Relaxed point defects in Nb3InO9 (Cc)

Each is one defect in a periodic cell, named by the atoms that it adds and removes. Nearby atoms may have rearranged, and its site needn't be the most stable one. Unless it was free, the lattice is the bulk crystal's, which may come from another functional.

Nb in place of one O atom (In8Nb25O71, charge +1), loosely relaxed in r2SCAN+rVV10:
104
Lattice="-3.4626 0 10.7065 -1.7313 9.7919 5.3533 -10.3365 2.448 -5.4029" pbc="T T T"
O -9.975 5.191 -2.964
O -5.926 2.025 -1.984
O -8.88 2.818 -2.006
Nb -9.776 6.129 -1.36
O -11.632 6.914 -1.362
Nb -4.314 1.271 -1.239
In -7.056 3.669 -1.245
O -8.092 5.374 -0.616
O -5.17 4.588 -0.458
O -10.679 4.619 -0.262
O -10.746 9.595 -0.105
O -4.012 2.127 0.463
O -9.683 2.132 0.643
O -9.672 7.007 0.643
Nb -11.952 11.289 0.603
O -6.711 2.822 0.726
O -6.716 7.745 0.704
Nb -2.156 1.201 1.159
O -12.463 2.882 1.322
Nb -10.613 3.706 1.306
Nb -5.138 3.661 1.439
In -7.849 6.093 1.384
O -12.49 7.759 1.356
Nb -10.616 8.437 1.397
O -3.31 4.557 1.846
O -8.918 4.42 2.059
O -8.986 9.308 2.116
O -6.043 5.154 2.222
O -11.644 10.211 2.33
O -11.492 5.227 2.394
O -2.287 2.139 2.767
O -4.879 2.758 3.118
O -4.965 7.595 3.107
O -10.516 2.771 3.339
O -7.582 2.027 3.4
O -7.612 6.891 3.41
O -10.605 7.736 3.371
Nb -3.157 8.648 3.792
Nb -2.976 3.674 3.871
Nb -11.492 6.095 3.992
Nb -5.993 1.22 4.117
In -8.738 3.714 4.057
Nb -5.992 6.129 4.127
In -8.752 8.577 4.092
Nb -11.463 11.066 4.06
O -4.305 10.121 4.356
O -4.193 5.183 4.529
O -9.799 5.398 4.748
O -9.801 10.286 4.751
O -6.893 4.551 4.887
O -6.91 9.505 4.897
O -12.424 4.585 4.972
O -12.38 9.492 5.077
O -3.172 2.695 5.425
O -3.261 7.569 5.52
O -5.766 2.106 5.796
O -5.803 6.959 5.831
O -11.632 2.159 6.081
O -8.505 2.847 6.068
O -11.444 6.96 6.06
O -8.455 7.775 6.074
Nb -3.819 1.186 6.564
Nb -3.874 6.041 6.588
Nb -12.356 8.549 6.635
Nb -12.334 3.98 6.69
Nb -6.906 3.648 6.764
In -9.594 6.118 6.751
Nb -6.855 8.574 6.792
In -9.642 10.979 6.777
O -5.041 9.451 7.135
O -5.069 4.52 7.211
O -10.686 9.298 7.447
O -10.584 4.403 7.47
O -7.746 5.192 7.558
O -7.762 10.087 7.563
O -13.277 10.053 7.753
O -4.046 2.184 8.097
O -4.089 7.041 8.14
O -6.659 2.77 8.473
O -6.628 7.683 8.486
O -12.308 7.656 8.71
O -9.309 6.923 8.75
Nb -4.726 3.721 9.215
Nb -4.723 8.582 9.253
O -3.021 9.348 9.325
Nb -13.162 11.01 9.276
O -3.041 4.45 9.382
In -10.511 8.57 9.443
O -15.049 11.794 9.373
Nb -7.732 6.125 9.479
O -5.905 10.11 9.835
O -5.921 5.19 9.874
O -11.576 10.263 10.149
O -8.635 9.475 10.218
O -4.85 2.61 10.741
O -4.906 7.611 10.801
O -7.478 6.998 11.157
O -3.895 5.342 12.04
Nb -5.597 6.083 11.951
Nb -8.6 8.624 12.147
In -11.493 11.04 12.124
O -6.78 9.497 12.441
O -9.563 10.086 12.893
O -5.773 7.09 13.475

Nb in place of one O atom (In8Nb25O71, charge +3), loosely relaxed in r2SCAN+rVV10:
104
Lattice="-3.4626 0 10.7065 -1.7313 9.7919 5.3533 -10.3365 2.448 -5.4029" pbc="T T T"
O -9.996 5.195 -2.981
O -8.922 2.799 -2.053
O -5.896 2.017 -1.977
Nb -9.778 6.12 -1.368
In -7.053 3.65 -1.272
O -11.631 6.906 -1.348
Nb -4.29 1.252 -1.247
O -8.105 5.337 -0.632
O -10.684 4.596 -0.257
O -10.753 9.644 -0.022
O -3.997 2.105 0.449
O -9.664 6.994 0.635
O -9.715 2.13 0.704
O -6.717 2.836 0.726
O -6.747 7.722 0.679
Nb -11.872 11.284 0.921
Nb -2.11 1.22 1.207
O -12.506 2.878 1.335
Nb -10.679 3.761 1.348
Nb -5.118 3.651 1.414
In -7.857 6.034 1.362
Nb -10.598 8.405 1.421
O -3.3 4.547 1.839
O -8.944 4.396 2.076
O -8.986 9.313 2.124
O -6.006 5.178 2.198
O -11.519 5.271 2.372
O -11.649 10.148 2.451
O -2.289 2.137 2.796
O -4.883 2.763 3.109
O -4.914 7.678 3.089
O -7.592 2.027 3.417
O -10.589 2.775 3.378
O -7.594 6.911 3.362
O -10.596 7.726 3.377
Nb -3.143 8.633 3.773
Nb -2.982 3.694 3.884
Nb -11.502 6.102 4.011
Nb -5.981 1.23 4.095
In -8.771 3.698 4.069
Nb -6.015 6.118 4.084
In -8.749 8.59 4.096
Nb -11.464 11.136 4.225
O -4.231 10.12 4.395
O -4.176 5.219 4.504
O -9.811 5.399 4.748
O -9.784 10.31 4.77
O -12.447 4.556 4.91
O -6.897 4.591 4.884
O -6.879 9.491 4.865
O -12.394 9.485 5.071
O -3.192 2.702 5.432
O -3.103 7.648 5.448
O -5.774 2.105 5.786
O -5.711 7.008 5.764
O -8.418 7.759 6.049
O -11.648 2.161 6.126
O -8.503 2.846 6.066
O -11.471 6.933 6.063
Nb -3.859 1.187 6.553
Nb -3.906 6.009 6.554
Nb -12.371 8.543 6.63
Nb -12.326 4.038 6.656
O -2.172 5.354 6.712
In -9.588 6.134 6.746
Nb -6.914 3.637 6.77
Nb -6.825 8.578 6.776
In -9.622 10.984 6.805
O -5.037 9.472 7.127
O -5.048 4.528 7.198
O -10.691 9.295 7.42
O -10.58 4.406 7.456
O -7.737 5.19 7.544
O -7.748 10.083 7.556
O -13.289 10.045 7.766
O -4.059 2.169 8.095
O -4.065 7.077 8.054
O -6.64 2.767 8.462
O -6.606 7.668 8.456
O -9.304 6.931 8.743
O -12.313 7.644 8.702
Nb -4.718 3.712 9.231
Nb -4.729 8.579 9.235
O -3.022 9.352 9.255
Nb -13.194 10.987 9.294
O -3.043 4.464 9.375
In -10.521 8.575 9.404
Nb -7.731 6.116 9.463
O -15.149 11.714 9.513
O -5.917 10.095 9.848
O -5.917 5.185 9.858
O -11.603 10.252 10.143
O -8.626 4.578 10.231
O -8.639 9.476 10.209
O -4.845 2.631 10.769
O -4.889 7.591 10.767
O -7.484 6.999 11.139
Nb -5.6 6.074 11.928
O -3.903 5.335 12.04
Nb -8.666 8.6 12.076
In -11.482 11.028 12.125
O -6.809 9.461 12.507
O -9.556 10.082 12.872
O -5.77 7.098 13.448

Nb in place of one O atom (In8Nb25O71, charge +5), loosely relaxed in r2SCAN+rVV10:
104
Lattice="-3.4626 0 10.7065 -1.7313 9.7919 5.3533 -10.3365 2.448 -5.4029" pbc="T T T"
O -10.023 5.12 -2.998
O -8.903 2.778 -2.061
O -5.879 2.011 -1.989
Nb -9.762 6.077 -1.402
O -11.609 6.9 -1.357
Nb -4.262 1.195 -1.317
In -7.034 3.627 -1.276
O -8.094 5.311 -0.651
O -10.679 4.579 -0.27
O -10.743 9.613 -0.012
O -3.967 2.09 0.447
O -9.66 6.942 0.61
O -9.709 2.136 0.734
O -6.704 2.837 0.731
O -6.783 7.719 0.669
Nb -11.884 10.977 0.907
Nb -2.243 1.309 1.239
O -12.505 2.892 1.314
In -7.848 6.003 1.348
Nb -5.125 3.669 1.417
Nb -10.686 3.791 1.358
Nb -10.582 8.285 1.481
O -3.297 4.552 1.849
O -8.947 4.401 2.085
O -8.986 9.279 2.101
O -6.001 5.192 2.209
O -11.536 5.294 2.366
O -11.597 10.086 2.512
O -2.335 2.186 2.804
O -4.879 2.794 3.124
O -4.898 7.7 3.059
O -7.59 2.031 3.42
O -10.601 2.79 3.38
O -7.603 6.941 3.352
O -10.577 7.683 3.38
Nb -2.998 3.812 3.907
Nb -11.522 6.055 4.049
Nb -5.969 1.264 4.093
In -8.765 3.696 4.072
Nb -6.044 6.153 4.081
In -8.754 8.619 4.107
Nb -11.478 11.172 4.281
O -4.187 10.134 4.4
O -4.163 5.304 4.514
O -9.813 5.384 4.76
O -9.783 10.317 4.781
O -6.887 4.617 4.891
O -6.861 9.497 4.874
O -12.445 4.526 4.958
O -12.401 9.495 5.065
O -3.187 2.764 5.434
O -3.168 7.831 5.515
O -5.774 2.122 5.791
O -5.703 7.025 5.777
O -11.457 6.948 6.041
O -11.715 2.104 6.12
O -8.515 2.841 6.074
O -8.405 7.769 6.059
Nb -3.83 1.252 6.523
O -2.186 5.435 6.641
Nb -3.974 6.015 6.588
Nb -12.364 8.549 6.619
Nb -12.332 3.949 6.691
In -9.59 6.146 6.744
Nb -6.932 3.63 6.777
Nb -6.829 8.581 6.787
In -9.604 10.981 6.811
O -4.993 9.48 7.147
O -5.051 4.536 7.215
O -10.623 4.41 7.428
O -10.69 9.297 7.41
O -7.746 5.197 7.544
O -7.717 10.102 7.559
O -13.294 10.036 7.763
O -4.056 2.178 8.097
O -4.069 7.082 8.083
O -6.633 2.789 8.475
O -6.592 7.682 8.468
O -9.305 6.934 8.745
O -12.309 7.609 8.678
O -3.011 9.352 9.238
Nb -4.715 3.697 9.257
Nb -4.73 8.595 9.263
Nb -13.194 10.999 9.276
O -3.034 4.454 9.373
In -10.539 8.578 9.383
Nb -7.731 6.113 9.453
O -5.91 5.19 9.881
O -5.907 10.122 9.857
O -11.611 10.257 10.133
O -8.618 4.578 10.234
O -8.637 9.489 10.206
O -4.812 2.633 10.799
O -4.889 7.606 10.797
O -7.494 7.013 11.135
Nb -5.575 6.057 11.907
O -3.895 5.312 12.035
Nb -8.687 8.564 12.004
In -11.493 11.006 12.119
O -6.788 9.472 12.502
O -9.529 10.078 12.873
O -5.78 7.049 13.475
Nb -6.581 8.663 14.318
O -4.838 9.23 14.858

Nb in place of one O atom (In8Nb25O71, charge +7), loosely relaxed in r2SCAN+rVV10:
104
Lattice="-3.4626 0 10.7065 -1.7313 9.7919 5.3533 -10.3365 2.448 -5.4029" pbc="T T T"
O -9.931 5.086 -3.012
O -8.888 2.776 -2.132
O -5.938 2.021 -1.997
Nb -4.303 1.123 -1.531
Nb -9.779 6.112 -1.406
O -11.617 6.915 -1.374
In -7.056 3.602 -1.18
O -8.1 5.33 -0.671
O -10.698 4.581 -0.329
O -10.672 9.346 -0.14
O -4.097 2.167 0.426
O -9.695 6.877 0.637
Nb -11.723 10.588 0.646
O -9.703 2.166 0.677
O -6.795 7.744 0.654
O -6.747 2.894 0.809
Nb -2.536 1.439 1.15
Nb -10.658 3.828 1.309
In -7.846 6.03 1.339
O -12.485 2.933 1.361
Nb -5.161 3.755 1.444
Nb -10.615 8.08 1.704
O -3.315 4.588 1.856
O -8.936 4.417 2.069
O -9.034 9.212 2.086
O -6.007 5.281 2.219
O -11.497 5.377 2.345
O -11.553 10.106 2.456
O -2.397 2.226 2.775
O -4.921 2.842 3.143
O -4.91 7.752 3.072
O -10.584 2.857 3.344
O -7.613 2.011 3.436
O -7.614 6.961 3.369
O -10.561 7.613 3.548
Nb -3.009 3.828 3.918
O -13.349 6.853 4.031
Nb -5.955 1.3 4.074
In -8.724 3.708 4.059
Nb -11.564 5.88 4.133
Nb -6.058 6.184 4.106
In -8.723 8.665 4.13
Nb -11.508 11.123 4.245
O -4.187 5.313 4.52
O -4.213 10.186 4.475
O -9.81 5.328 4.814
O -9.763 10.369 4.765
O -6.893 4.634 4.909
O -6.833 9.531 4.884
O -12.341 9.454 5.018
O -12.431 4.4 5.054
O -3.184 2.789 5.455
O -3.214 7.824 5.467
O -5.774 2.147 5.799
O -5.706 7.033 5.814
O -11.806 2.039 6.114
O -8.524 2.821 6.099
O -11.484 6.861 6.092
O -8.374 7.821 6.062
Nb -3.814 1.272 6.532
O -2.175 5.541 6.621
Nb -4.024 6.031 6.613
Nb -12.354 8.509 6.595
In -9.533 6.234 6.727
O -14.224 7.768 6.661
Nb -6.918 3.585 6.755
Nb -6.8 8.625 6.812
In -9.626 10.99 6.809
Nb -12.131 3.933 6.857
O -4.97 9.485 7.156
O -5.042 4.53 7.256
O -10.678 9.264 7.371
O -10.475 4.453 7.467
O -7.703 5.215 7.541
O -7.711 10.14 7.571
O -13.247 10.094 7.658
O -4.056 2.179 8.12
O -4.075 7.086 8.105
O -6.656 2.78 8.487
O -6.587 7.709 8.483
O -12.328 7.645 8.679
O -9.275 6.963 8.761
Nb -13.169 11.066 9.157
Nb -4.703 3.678 9.299
Nb -4.728 8.615 9.283
O -3.005 9.36 9.284
Nb -7.71 6.054 9.368
In -10.547 8.601 9.366
O -5.894 5.177 9.913
O -5.907 10.144 9.873
O -11.639 10.302 10.076
O -8.635 4.61 10.248
O -8.636 9.512 10.217
O -4.768 2.559 10.824
O -4.887 7.617 10.808
O -7.484 7.01 11.13
Nb -5.567 6.078 11.933
Nb -8.605 8.455 11.881
In -11.535 10.948 12.085
O -6.813 9.516 12.513
O -9.565 10.053 12.828
O -5.794 7.107 13.47
Nb -6.669 8.703 14.321
O -4.837 9.189 14.91

Nb in place of one O atom (In8Nb25O71, charge -1), loosely relaxed in r2SCAN+rVV10:
104
Lattice="-3.4626 0 10.7065 -1.7313 9.7919 5.3533 -10.3365 2.448 -5.4029" pbc="T T T"
O -9.826 5.186 -2.905
O -5.997 2.134 -1.989
O -8.869 2.791 -1.992
Nb -9.763 6.132 -1.354
O -11.624 6.956 -1.404
In -7.125 3.756 -1.247
Nb -4.529 1.352 -1.124
O -8.068 5.443 -0.557
O -5.196 4.593 -0.445
O -10.651 4.634 -0.233
O -10.674 9.544 -0.227
O -4.036 2.156 0.542
O -9.638 2.151 0.664
O -6.718 2.833 0.721
O -9.702 7.046 0.676
O -6.751 7.781 0.697
Nb -2.109 1.234 1.189
O -0.442 0.433 1.32
O -12.357 2.783 1.295
Nb -10.523 3.713 1.339
O -12.467 7.759 1.266
Nb -10.615 8.6 1.33
Nb -5.165 3.729 1.416
In -7.931 6.175 1.434
O -3.323 4.576 1.831
O -8.87 4.433 2.114
O -8.931 9.318 2.112
O -6.028 5.249 2.192
O -11.537 5.139 2.413
O -11.549 10.081 2.443
O -2.321 2.208 2.768
O -4.929 2.824 3.146
O -4.879 7.714 3.121
O -10.544 2.772 3.346
O -10.581 7.665 3.342
O -7.608 2.053 3.391
O -7.576 6.941 3.42
Nb -2.957 3.758 3.826
Nb -2.985 8.54 3.894
Nb -6.004 1.27 4.029
Nb -11.566 6.122 3.962
Nb -11.479 11.01 4.007
In -8.809 3.712 4.137
Nb -5.988 6.117 4.126
In -8.818 8.532 4.108
O -4.159 5.261 4.488
O -4.205 10.143 4.451
O -6.857 4.563 4.831
O -9.809 5.422 4.76
O -9.79 10.261 4.764
O -6.904 9.404 4.906
O -12.409 4.624 5.114
O -12.425 9.548 5.128
O -3.128 2.726 5.402
O -3.18 7.616 5.459
O -5.755 6.99 5.827
O -5.795 1.999 5.878
O -11.441 2.141 6.024
O -8.489 2.844 6.047
O -11.459 7.039 6.004
O -8.465 7.734 6.115
Nb -3.619 1.131 6.367
Nb -3.822 6.044 6.578
Nb -12.374 3.677 6.669
In -9.694 6.106 6.748
Nb -12.368 8.575 6.671
Nb -6.835 8.554 6.741
Nb -6.872 3.683 6.797
In -9.645 10.98 6.76
O -5.042 4.633 7.141
O -5.054 9.468 7.181
O -10.667 9.304 7.437
O -10.712 4.442 7.456
O -7.755 10.079 7.599
O -7.839 5.129 7.66
O -13.285 10.063 7.796
Nb -5.986 1.382 7.873
O -4.033 2.124 8.049
O -4.02 7.086 8.112
O -6.637 7.647 8.471
O -12.302 7.677 8.692
O -9.353 6.95 8.753
Nb -4.83 3.703 9.161
Nb -4.695 8.59 9.186
O -3.037 4.408 9.252
Nb -13.231 11.028 9.338
Nb -7.752 6.143 9.407
In -10.528 8.603 9.433
O -3.029 9.355 9.37
O -5.852 10.149 9.831
O -5.959 5.209 9.861
O -11.546 10.28 10.104
O -8.603 9.522 10.248
O -4.938 2.711 10.778
O -4.964 7.619 10.765
O -7.548 6.97 11.167
Nb -5.588 6.09 11.88
O -3.909 5.34 12.01
Nb -8.574 8.527 12.076
In -11.39 11.013 12.089
O -6.679 9.392 12.468
O -9.568 10.055 13.001
O -5.78 7.029 13.473
O -4.779 9.346 14.7

Nb in place of one O atom (In8Nb25O71, charge +2, atomic moments summing to 0.9 μB), loosely relaxed in r2SCAN+rVV10:
104
Lattice="-3.4626 0 10.7065 -1.7313 9.7919 5.3533 -10.3365 2.448 -5.4029" pbc="T T T"
O -9.979 5.192 -2.973
O -5.917 2.032 -1.98
O -8.894 2.818 -2.02
Nb -9.782 6.127 -1.362
O -11.638 6.909 -1.359
Nb -4.318 1.27 -1.243
In -7.065 3.666 -1.246
O -8.098 5.369 -0.623
O -10.684 4.611 -0.262
O -10.725 9.603 -0.073
O -4.006 2.11 0.459
O -9.673 6.997 0.647
O -9.694 2.125 0.659
O -6.712 2.829 0.728
O -6.734 7.738 0.693
Nb -11.936 11.272 0.682
Nb -2.126 1.22 1.187
O -12.485 2.883 1.338
Nb -10.635 3.712 1.311
O -12.497 7.775 1.336
Nb -5.132 3.658 1.433
In -7.854 6.066 1.376
Nb -10.604 8.423 1.413
O -3.306 4.548 1.844
O -8.928 4.404 2.061
O -8.985 9.311 2.125
O -6.023 5.17 2.213
O -11.496 5.237 2.387
O -11.655 10.201 2.365
O -2.284 2.133 2.777
O -4.875 2.759 3.115
O -4.965 7.649 3.11
O -7.584 2.028 3.404
O -10.544 2.769 3.355
O -7.611 6.893 3.392
O -10.602 7.733 3.381
Nb -3.167 8.665 3.789
Nb -2.992 3.698 3.883
Nb -11.494 6.092 3.995
Nb -5.991 1.22 4.11
In -8.749 3.708 4.058
Nb -6.007 6.128 4.113
In -8.75 8.582 4.098
Nb -11.459 11.078 4.102
O -4.272 10.146 4.385
O -4.19 5.196 4.516
O -9.803 5.395 4.748
O -9.788 10.3 4.759
O -6.897 4.573 4.888
O -6.892 9.498 4.875
O -12.436 4.567 4.952
O -12.371 9.471 5.065
O -3.181 2.698 5.426
O -3.179 7.568 5.471
O -5.772 2.111 5.788
O -5.754 6.985 5.803
O -11.651 2.161 6.114
O -8.507 2.849 6.066
O -11.459 6.928 6.072
O -8.43 7.772 6.064
Nb -3.838 1.19 6.563
Nb -3.884 6.025 6.586
Nb -12.359 8.534 6.626
Nb -12.313 4.011 6.683
In -9.58 6.131 6.744
Nb -6.912 3.641 6.769
Nb -6.833 8.582 6.792
In -9.64 10.979 6.787
O -5.031 9.46 7.136
O -5.06 4.525 7.201
O -10.684 9.285 7.431
O -10.575 4.409 7.464
O -7.74 5.192 7.552
O -7.751 10.093 7.555
O -13.27 10.053 7.738
O -4.053 2.18 8.1
O -4.078 7.059 8.109
O -6.652 2.769 8.469
O -6.624 7.677 8.473
O -9.309 6.92 8.748
O -12.319 7.657 8.712
Nb -4.723 3.723 9.225
Nb -4.721 8.587 9.252
O -3.022 9.349 9.343
Nb -13.157 10.987 9.268
O -3.038 4.454 9.378
In -10.516 8.565 9.421
O -15.074 11.718 9.413
Nb -7.733 6.119 9.475
O -5.912 10.106 9.844
O -5.92 5.191 9.866
O -11.578 10.257 10.147
O -8.629 4.58 10.241
O -8.641 9.473 10.21
O -4.849 2.634 10.76
O -4.907 7.603 10.788
O -7.489 6.999 11.153
Nb -5.601 6.085 11.948
O -3.899 5.343 12.043
Nb -8.637 8.613 12.117
In -11.496 11.039 12.123
O -6.813 9.496 12.469
O -9.565 10.091 12.882
O -5.788 7.097 13.464

Nb in place of one O atom (In8Nb25O71, charge +4, atomic moments summing to 0.9 μB), loosely relaxed in r2SCAN+rVV10:
104
Lattice="-3.4626 0 10.7065 -1.7313 9.7919 5.3533 -10.3365 2.448 -5.4029" pbc="T T T"
O -10.008 5.173 -2.991
O -8.94 2.775 -2.098
O -5.874 2.008 -1.977
Nb -9.774 6.103 -1.378
O -11.625 6.898 -1.351
Nb -4.258 1.216 -1.271
In -7.052 3.623 -1.281
O -8.104 5.309 -0.643
O -10.684 4.586 -0.262
O -10.776 9.647 -0.009
O -3.975 2.084 0.446
O -9.658 6.977 0.621
O -9.71 2.137 0.72
O -6.711 2.831 0.723
O -6.758 7.716 0.676
Nb -11.863 11.192 0.97
Nb -2.152 1.258 1.241
O -12.506 2.881 1.326
Nb -5.118 3.655 1.405
Nb -10.689 3.783 1.36
In -7.852 6.016 1.35
Nb -10.597 8.367 1.429
O -3.296 4.54 1.837
O -8.95 4.4 2.083
O -8.987 9.307 2.109
O -6.003 5.174 2.201
O -11.532 5.286 2.366
O -11.626 10.102 2.486
O -2.303 2.157 2.807
O -4.876 2.773 3.114
O -4.899 7.676 3.067
O -7.593 2.03 3.42
O -10.602 2.78 3.381
O -7.598 6.926 3.352
O -10.586 7.712 3.368
Nb -3.12 8.603 3.707
Nb -3 3.751 3.907
Nb -11.507 6.098 4.022
Nb -5.975 1.252 4.092
In -8.775 3.696 4.074
Nb -6.035 6.132 4.079
In -8.752 8.61 4.092
Nb -11.477 11.154 4.267
O -4.192 10.109 4.413
O -4.166 5.264 4.507
O -9.814 5.397 4.752
O -9.781 10.324 4.771
O -12.447 4.55 4.918
O -6.891 4.6 4.882
O -6.869 9.487 4.863
O -12.392 9.488 5.071
O -3.193 2.723 5.433
O -3.129 7.762 5.495
O -5.772 2.11 5.79
O -5.709 7.017 5.763
O -8.417 7.771 6.047
O -11.671 2.151 6.11
O -8.505 2.846 6.07
O -11.472 6.934 6.06
Nb -3.852 1.202 6.547
Nb -3.936 6.025 6.569
Nb -12.369 8.546 6.632
Nb -12.325 4.027 6.662
O -2.186 5.384 6.676
In -9.586 6.146 6.743
Nb -6.917 3.637 6.775
Nb -6.828 8.581 6.778
In -9.611 10.98 6.81
O -5.029 9.482 7.142
O -5.048 4.54 7.202
O -10.596 4.411 7.445
O -10.691 9.295 7.417
O -7.742 5.194 7.541
O -7.737 10.091 7.559
O -13.295 10.036 7.773
O -4.055 2.176 8.094
O -4.068 7.08 8.072
O -6.632 2.775 8.464
O -6.601 7.671 8.457
O -9.307 6.934 8.744
O -12.31 7.627 8.694
Nb -4.713 3.703 9.241
Nb -4.736 8.586 9.247
O -3.018 9.348 9.237
Nb -13.207 10.994 9.294
O -3.039 4.466 9.375
In -10.53 8.58 9.399
Nb -7.736 6.114 9.456
O -5.915 5.185 9.865
O -5.915 10.104 9.857
O -11.617 10.254 10.141
O -8.623 4.573 10.23
O -8.635 9.483 10.208
O -4.836 2.638 10.788
O -4.888 7.592 10.777
O -7.484 7 11.133
Nb -5.587 6.049 11.903
O -3.897 5.317 12.034
Nb -8.67 8.587 12.04
In -11.477 11.022 12.124
O -6.792 9.455 12.519
O -9.534 10.076 12.873
O -5.769 7.057 13.455
O -4.842 9.263 14.892

Nb in place of one O atom (In8Nb25O71, charge +6, atomic moments summing to 0.7 μB), loosely relaxed in r2SCAN+rVV10:
104
Lattice="-3.4626 0 10.7065 -1.7313 9.7919 5.3533 -10.3365 2.448 -5.4029" pbc="T T T"
O -9.982 5.082 -2.996
O -8.889 2.773 -2.093
O -5.906 2.027 -1.991
Nb -4.287 1.133 -1.468
Nb -9.778 6.088 -1.408
O -11.617 6.908 -1.373
In -7.05 3.618 -1.225
O -8.101 5.322 -0.655
O -10.688 4.582 -0.285
O -10.72 9.553 -0.043
O -4.033 2.123 0.431
O -9.685 6.926 0.614
O -9.7 2.146 0.716
O -6.792 7.729 0.666
O -6.728 2.862 0.769
Nb -11.818 10.854 0.812
Nb -2.433 1.388 1.168
O -12.5 2.901 1.334
Nb -10.677 3.798 1.343
In -7.864 6.019 1.349
Nb -5.15 3.714 1.43
Nb -10.605 8.21 1.573
O -3.312 4.573 1.849
O -8.949 4.408 2.084
O -9.006 9.265 2.098
O -6.013 5.235 2.211
O -11.529 5.311 2.363
O -11.591 10.096 2.5
O -2.376 2.211 2.773
O -4.902 2.817 3.132
O -4.903 7.725 3.063
O -7.6 2.02 3.431
O -10.595 2.804 3.368
O -7.609 6.954 3.359
O -10.571 7.651 3.434
Nb -3.007 3.819 3.911
O -13.358 6.886 3.993
Nb -5.963 1.282 4.087
In -8.752 3.695 4.07
Nb -11.542 5.977 4.086
Nb -6.052 6.169 4.093
In -8.745 8.64 4.116
Nb -11.486 11.155 4.273
O -4.194 10.161 4.447
O -4.178 5.307 4.514
O -9.81 5.361 4.783
O -9.77 10.341 4.779
O -6.892 4.627 4.9
O -6.845 9.515 4.88
O -12.438 4.475 5.008
O -12.366 9.474 5.044
O -3.184 2.77 5.438
O -3.187 7.833 5.492
O -5.773 2.136 5.796
O -5.702 7.029 5.793
O -11.706 2.09 6.112
O -8.514 2.832 6.089
O -11.466 6.908 6.064
O -8.386 7.797 6.056
Nb -3.821 1.257 6.526
O -2.186 5.468 6.625
Nb -3.997 6.025 6.6
O -14.228 7.753 6.646
Nb -12.359 8.53 6.608
In -9.555 6.197 6.731
Nb -6.919 3.609 6.767
Nb -12.219 3.938 6.768
Nb -6.811 8.602 6.803
In -9.61 10.978 6.816
O -5.047 4.535 7.233
O -4.978 9.471 7.163
O -10.55 4.443 7.449
O -10.682 9.275 7.391
O -7.723 5.207 7.543
O -7.711 10.118 7.568
O -13.279 10.054 7.715
O -4.055 2.179 8.104
O -4.064 7.085 8.094
O -6.642 2.785 8.483
O -6.591 7.688 8.474
O -12.321 7.619 8.676
O -9.288 6.944 8.754
Nb -13.187 11.011 9.229
Nb -4.703 3.685 9.278
Nb -4.723 8.606 9.274
O -3.009 9.358 9.293
Nb -7.716 6.074 9.404
In -10.544 8.579 9.374
O -5.902 5.179 9.897
O -5.908 10.129 9.865
O -11.616 10.265 10.1
O -8.625 4.591 10.24
O -8.636 9.499 10.216
O -4.771 2.596 10.808
O -4.894 7.603 10.8
O -7.492 7.009 11.13
Nb -5.565 6.063 11.922
Nb -8.631 8.478 11.93
In -11.503 10.978 12.092
O -6.801 9.493 12.506
O -9.535 10.061 12.848
O -5.786 7.077 13.474
Nb -6.612 8.685 14.319
O -4.839 9.229 14.874

Nb in place of one In atom (In7Nb25O72, charge +2), loosely relaxed in r2SCAN+rVV10:
104
Lattice="-3.4626 0 10.7065 -1.7313 9.7919 5.3533 -10.3365 2.448 -5.4029" pbc="T T T"
O -9.731 5.106 -2.828
O -5.881 2.09 -1.919
O -8.731 2.751 -1.853
Nb -4.27 1.206 -1.274
Nb -7.161 3.692 -1.304
Nb -9.925 6.168 -1.336
O -8.016 5.233 -0.568
O -10.64 4.653 -0.198
O -10.687 9.542 -0.187
O -4.047 2.099 0.418
O -6.761 2.868 0.6
O -9.666 7.02 0.62
O -9.718 2.104 0.699
O -6.727 7.722 0.714
Nb -2.161 1.181 1.187
O -0.453 0.409 1.332
O -12.49 7.789 1.288
Nb -10.612 8.566 1.341
Nb -10.634 3.657 1.351
Nb -5.146 3.698 1.359
In -7.942 6.092 1.417
O -3.363 4.571 1.753
O -8.954 4.406 2.109
O -8.929 9.29 2.105
O -6.06 5.169 2.165
O -11.57 5.144 2.465
O -11.506 10.084 2.472
O -2.328 2.18 2.716
O -4.9 2.782 3.056
O -4.91 7.648 3.088
O -7.581 2.044 3.375
O -10.581 2.76 3.358
O -7.602 6.915 3.395
O -10.566 7.635 3.354
Nb -3.093 3.677 3.863
O -1.37 4.467 3.912
Nb -2.99 8.596 3.873
Nb -11.496 6.094 4.008
O -13.361 11.807 3.97
Nb -6.008 1.219 4.095
In -8.8 3.667 4.095
Nb -6.024 6.123 4.108
In -8.793 8.559 4.089
Nb -11.561 10.873 4.101
O -4.204 5.202 4.483
O -4.201 10.101 4.484
O -9.83 5.34 4.808
O -9.829 10.23 4.803
O -6.896 4.575 4.854
O -6.904 9.486 4.856
O -12.454 9.452 5.121
O -12.435 4.614 5.17
O -3.183 2.689 5.394
O -3.195 7.579 5.399
O -5.748 2.119 5.763
O -5.77 7.004 5.778
O -11.396 2.171 6.097
O -8.445 2.841 6.08
O -11.435 6.991 6.071
O -8.452 7.75 6.069
Nb -3.869 1.154 6.563
Nb -3.848 6.07 6.56
O -2.176 0.426 6.677
Nb -12.455 3.637 6.676
Nb -12.362 8.521 6.727
Nb -6.864 3.669 6.766
In -9.636 6.107 6.762
Nb -6.877 8.567 6.771
In -9.661 10.995 6.773
O -5.039 4.563 7.172
O -5.056 9.457 7.167
O -7.746 5.21 7.521
O -10.694 9.294 7.455
O -7.768 10.098 7.53
O -10.586 4.382 7.59
O -13.282 10.021 7.832
O -4.051 2.179 8.082
O -4.039 7.093 8.085
O -6.636 2.762 8.441
O -6.631 7.668 8.452
O -9.314 6.942 8.742
O -12.272 7.592 8.742
Nb -4.722 3.704 9.224
Nb -4.719 8.611 9.228
O -3.037 4.437 9.38
Nb -7.728 6.128 9.427
In -10.523 8.584 9.448
Nb -13.224 10.995 9.364
O -5.934 5.2 9.839
O -5.921 10.108 9.831
O -8.702 4.565 10.141
O -11.544 10.272 10.136
O -8.633 9.491 10.224
O -4.925 2.682 10.756
O -4.92 7.58 10.751
O -7.513 6.995 11.117
Nb -5.584 6.068 11.897
O -3.905 5.304 12.064
Nb -8.613 8.542 12.123
In -11.378 10.99 12.126
O -6.796 9.454 12.519
O -9.512 10.083 12.903
O -5.794 7.08 13.424
O -4.773 9.342 14.73
